Relaxed surfaces of K2S6Pt3Sn (R-3m)

Miller indices refer to the conventional cell with roughly a = 7.0 Å, c = 19.6 Å. A slab's termination, or an adsorbate's site, needn't be the most stable one. Unless it was free, the lattice is the bulk crystal's, which may come from another functional.

A (0001) slab (4 K, 6 Pt, 12 S and 2 Sn atoms), relaxed in r2SCAN+rVV10:
24
Lattice="7.1178 0 0 -3.5589 6.1642 0 0 0 27.1245" pbc="T T F"
K 0 0 7.935
S 3.559 0.168 9.113
S 1.925 2.998 9.113
S 5.193 2.998 9.113
Sn 0 4.109 10.331
Pt 1.792 1.035 10.391
Pt 5.326 1.035 10.391
Pt 3.559 4.095 10.391
S 0 1.91 11.638
S -1.905 5.209 11.638
S 1.905 5.209 11.638
K 3.559 2.055 13.027
K 0 4.109 14.097
S 1.654 0.955 15.487
S 5.464 0.955 15.487
S 3.559 4.254 15.487
Pt 0 2.069 16.733
Pt -1.767 5.13 16.733
Pt 1.767 5.13 16.733
Sn 3.559 2.055 16.794
S -1.634 3.166 18.012
S 1.634 3.166 18.012
S 0 5.996 18.012
K 0 0 19.19
